Relaxed structures: P-3m1 CaCd2P2(10-11) on P63mc BeO(10-10)

2 cells of CaCd2P2(10-11) on 6 of BeO(10-10), with [1-210] along [0001]; the film is strained by +2.1% and +1.7% in the plane and −1.0% along its normal. The learned potential PET-MAD placed the film on the substrate, for up to three pairs of terminations. DFT then relaxed up to 6 Å on each side of the interface, with the rest of the substrate held and the rest of the film rigid, and the same atoms of each slab alone.

The interface (84 Be, 14 Ca, 28 Cd, 84 O and 28 P atoms), relaxed in r2SCAN+rVV10:
238
Lattice="0 4.3662 0 -16.1321 0 0 0 0 50.4" pbc="T T F"
O -13.445 2.743 6.555
O -10.756 2.743 6.555
O -8.067 2.743 6.555
O -5.379 2.743 6.555
O -2.69 2.743 6.555
O -0.001 2.743 6.555
Be -13.445 4.226 6.778
Be -10.756 4.226 6.778
Be -8.068 4.226 6.778
Be -5.379 4.226 6.778
Be -2.69 4.226 6.778
Be -0.002 4.226 6.778
Be -14.789 2.197 7.189
Be -12.1 2.197 7.189
Be -9.411 2.197 7.189
Be -6.723 2.197 7.189
Be -4.034 2.197 7.189
Be -1.345 2.197 7.189
O -14.79 0.538 7.255
O -12.101 0.538 7.255
O -9.412 0.538 7.255
O -6.724 0.538 7.255
O -4.035 0.538 7.255
O -1.346 0.538 7.255
O -14.789 2.722 8.847
O -12.1 2.722 8.847
O -9.412 2.722 8.847
O -6.723 2.722 8.847
O -4.034 2.722 8.847
O -1.345 2.722 8.847
Be -14.788 4.351 8.878
Be -12.099 4.351 8.878
Be -9.41 4.351 8.878
Be -6.722 4.351 8.878
Be -4.033 4.351 8.878
Be -1.344 4.351 8.878
O -13.444 0.537 9.606
O -10.755 0.537 9.606
O -8.066 0.537 9.606
O -5.377 0.537 9.606
O -2.689 0.537 9.606
O 0 0.537 9.606
Be -13.444 2.193 9.599
Be -10.755 2.193 9.599
Be -8.066 2.193 9.599
Be -5.378 2.193 9.599
Be -2.689 2.193 9.599
Be -0.001 2.193 9.599
Be -13.444 0 11.16
Be -10.755 0 11.16
Be -8.066 0 11.16
Be -5.377 0 11.16
Be -2.689 0 11.16
Be 0 0 11.16
O -13.444 2.716 11.16
O -10.755 2.716 11.16
O -8.066 2.716 11.16
O -5.377 2.716 11.16
O -2.689 2.716 11.16
O 0 2.716 11.16
O -14.788 0.533 11.936
O -12.099 0.533 11.936
O -9.41 0.533 11.936
O -6.722 0.533 11.936
O -4.033 0.533 11.936
O -1.344 0.533 11.936
Be -14.788 2.183 11.936
Be -12.099 2.183 11.936
Be -9.41 2.183 11.936
Be -6.722 2.183 11.936
Be -4.033 2.183 11.936
Be -1.344 2.183 11.936
Be -14.788 0 13.489
Be -12.099 0 13.489
Be -9.41 0 13.489
Be -6.722 0 13.489
Be -4.033 0 13.489
Be -1.344 0 13.489
O -14.788 2.716 13.489
O -12.099 2.716 13.489
O -9.41 2.716 13.489
O -6.722 2.716 13.489
O -4.033 2.716 13.489
O -1.344 2.716 13.489
O -13.443 0.533 14.265
O -10.755 0.533 14.265
O -8.066 0.533 14.265
O -5.377 0.533 14.265
O -2.689 0.533 14.265
O 0 0.533 14.265
Be -13.443 2.183 14.265
Be -10.755 2.183 14.265
Be -8.066 2.183 14.265
Be -5.377 2.183 14.265
Be -2.689 2.183 14.265
Be 0 2.183 14.265
Be -13.443 0 15.817
Be -10.755 0 15.817
Be -8.066 0 15.817
Be -5.377 0 15.817
Be -2.689 0 15.817
Be 0 0 15.817
O -13.443 2.716 15.817
O -10.755 2.716 15.817
O -8.066 2.716 15.817
O -5.377 2.716 15.817
O -2.689 2.716 15.817
O 0 2.716 15.817
O -14.788 0.533 16.593
O -12.099 0.533 16.593
O -9.41 0.533 16.593
O -6.722 0.533 16.593
O -4.033 0.533 16.593
O -1.344 0.533 16.593
Be -14.788 2.183 16.593
Be -12.099 2.183 16.593
Be -9.41 2.183 16.593
Be -6.722 2.183 16.593
Be -4.033 2.183 16.593
Be -1.344 2.183 16.593
Be -12.101 0.027 18.15
O -12.106 2.741 18.142
O -9.405 2.721 18.146
O -1.345 2.71 18.148
Be -6.73 4.357 18.146
Be -4.03 4.351 18.14
Be -14.79 0.021 18.157
Be -9.414 0.012 18.159
Be -1.339 0 18.158
O -14.787 2.732 18.157
O -6.714 2.701 18.161
O -4.04 2.698 18.154
O -16.126 0.545 18.929
O -8.064 0.527 18.921
O -5.381 0.5 18.888
O -2.691 0.51 18.898
O -13.447 0.572 18.906
O -10.763 0.563 18.902
Be -5.366 2.137 18.927
Be -2.7 2.148 18.9
Be -13.432 2.21 18.914
Be -10.768 2.199 18.888
Be -8.061 2.164 18.89
Be -0.003 2.181 18.891
O -10.746 2.783 20.443
Be -5.377 4.302 20.445
Be -13.436 0.099 20.503
Be -10.788 0.071 20.524
O -8.055 2.7 20.513
O -2.693 2.666 20.47
O -0.018 2.741 20.506
O -13.444 2.809 20.52
Be -2.712 4.319 20.494
Be -16.116 0.033 20.581
O -5.378 2.641 20.557
Be -8.062 4.356 20.56
Be -9.427 2.117 21.004
Be -1.366 2.054 21.045
Be -14.795 2.161 21.039
Be -6.734 1.996 21.093
O -4.069 0.433 21.165
O -6.684 0.466 21.208
O -1.363 0.532 21.191
O -9.425 0.6 21.178
O -14.756 0.65 21.25
O -12.127 0.674 21.205
Be -12.053 2.241 21.219
Be -3.985 1.998 21.271
Ca -5.282 4.299 23.316
Ca -13.345 0.702 23.434
Cd -9.963 0.806 23.536
P -3.337 2.093 23.54
P -11.397 2.944 23.507
Cd -1.892 4.202 23.468
P -7.493 1.527 24.094
P -15.587 3.47 24.062
Cd -0.14 1.353 25.154
Cd -8.179 3.643 25.166
Cd -3.751 1.586 26.081
Cd -11.802 3.365 26.067
P -13.12 1.214 26.798
P -5.054 3.744 26.811
Ca -7.07 1.48 27.214
Ca -15.147 3.498 27.206
P -1.262 1.381 27.434
P -9.329 3.602 27.434
Cd -10.61 1.399 28.095
Cd -2.544 3.582 28.095
Cd -13.55 1.389 29.395
Cd -5.484 3.572 29.395
P -6.803 1.378 30.063
P -14.87 3.561 30.063
Ca -0.861 1.394 30.366
Ca -8.927 3.577 30.366
P -11.048 1.411 30.669
P -2.982 3.594 30.669
Cd -4.304 1.399 31.337
Cd -12.37 3.582 31.337
Cd -7.245 1.389 32.636
Cd -15.311 3.572 32.636
P -0.498 1.378 33.305
P -8.564 3.561 33.305
Ca -10.687 1.394 33.608
Ca -2.621 3.577 33.608
P -4.742 1.411 33.911
P -12.808 3.594 33.911
Cd -14.131 1.399 34.579
Cd -6.065 3.582 34.579
Cd -0.939 1.389 35.878
Cd -9.005 3.572 35.878
P -10.324 1.378 36.547
P -2.258 3.561 36.547
Ca -4.382 1.394 36.849
Ca -12.448 3.577 36.849
P -14.569 1.411 37.152
P -6.503 3.594 37.152
Cd -7.825 1.399 37.82
Cd -15.891 3.582 37.82
Cd -10.765 1.389 39.12
Cd -2.699 3.572 39.12
P -4.018 1.39 39.752
P -12.084 3.573 39.752
Ca -14.223 1.394 40.083
Ca -6.157 3.577 40.083
P -8.28 1.395 40.375
P -0.213 3.578 40.375
Cd -1.556 1.393 41.093
Cd -9.622 3.576 41.093
Cd -4.647 1.394 42.256
Cd -12.713 3.577 42.256
P -13.879 1.394 43.114
P -5.813 3.577 43.114
Ca -7.895 1.393 43.254
Ca -15.961 3.576 43.254
P -1.902 1.396 43.671
P -9.969 3.579 43.671
Cd -11.338 1.394 43.805
Cd -3.272 3.577 43.805

The strained slab of P-3m1 CaCd2P2(10-11) alone (14 Ca, 28 Cd and 28 P atoms), relaxed in r2SCAN+rVV10:
70
Lattice="0 4.3662 0 -16.1321 0 0 0 0 33.6" pbc="T T F"
Cd -10.097 1.375 6.583
Cd -2.031 3.558 6.583
P -3.408 1.374 6.721
P -11.474 3.558 6.721
Ca -13.543 1.373 7.146
Ca -5.477 3.556 7.146
P -7.573 1.375 7.275
P -15.639 3.558 7.275
Cd -0.654 1.375 8.154
Cd -8.72 3.558 8.154
Cd -3.743 1.374 9.31
Cd -11.809 3.557 9.31
P -13.157 1.373 10.018
P -5.091 3.556 10.018
Ca -7.21 1.372 10.324
Ca -15.276 3.555 10.324
P -1.282 1.377 10.655
P -9.348 3.56 10.655
Cd -10.669 1.378 11.289
Cd -2.603 3.561 11.289
Cd -13.609 1.367 12.589
Cd -5.543 3.55 12.589
P -6.863 1.357 13.258
P -14.929 3.54 13.258
Ca -0.92 1.373 13.56
Ca -8.986 3.556 13.56
P -11.107 1.389 13.863
P -3.041 3.573 13.863
Cd -4.364 1.378 14.531
Cd -12.43 3.561 14.531
Cd -7.304 1.367 15.831
Cd -15.37 3.55 15.831
P -0.557 1.357 16.499
P -8.623 3.54 16.499
Ca -10.746 1.373 16.802
Ca -2.68 3.556 16.802
P -4.801 1.389 17.105
P -12.867 3.573 17.105
Cd -14.19 1.378 17.773
Cd -6.124 3.561 17.773
Cd -0.998 1.367 19.072
Cd -9.064 3.55 19.072
P -10.383 1.357 19.741
P -2.317 3.54 19.741
Ca -4.441 1.373 20.044
Ca -12.507 3.556 20.044
P -14.628 1.389 20.346
P -6.562 3.573 20.346
Cd -7.884 1.378 21.014
Cd -15.95 3.561 21.014
Cd -10.824 1.367 22.314
Cd -2.758 3.55 22.314
P -4.077 1.369 22.947
P -12.143 3.552 22.947
Ca -14.282 1.373 23.277
Ca -6.216 3.556 23.277
P -8.339 1.374 23.569
P -0.273 3.557 23.569
Cd -1.615 1.372 24.287
Cd -9.681 3.555 24.287
Cd -4.706 1.373 25.45
Cd -12.772 3.556 25.45
P -13.938 1.373 26.308
P -5.872 3.556 26.308
Ca -7.954 1.371 26.448
Ca -16.02 3.554 26.448
P -1.962 1.375 26.865
P -10.028 3.558 26.865
Cd -11.397 1.373 26.999
Cd -3.331 3.556 26.999
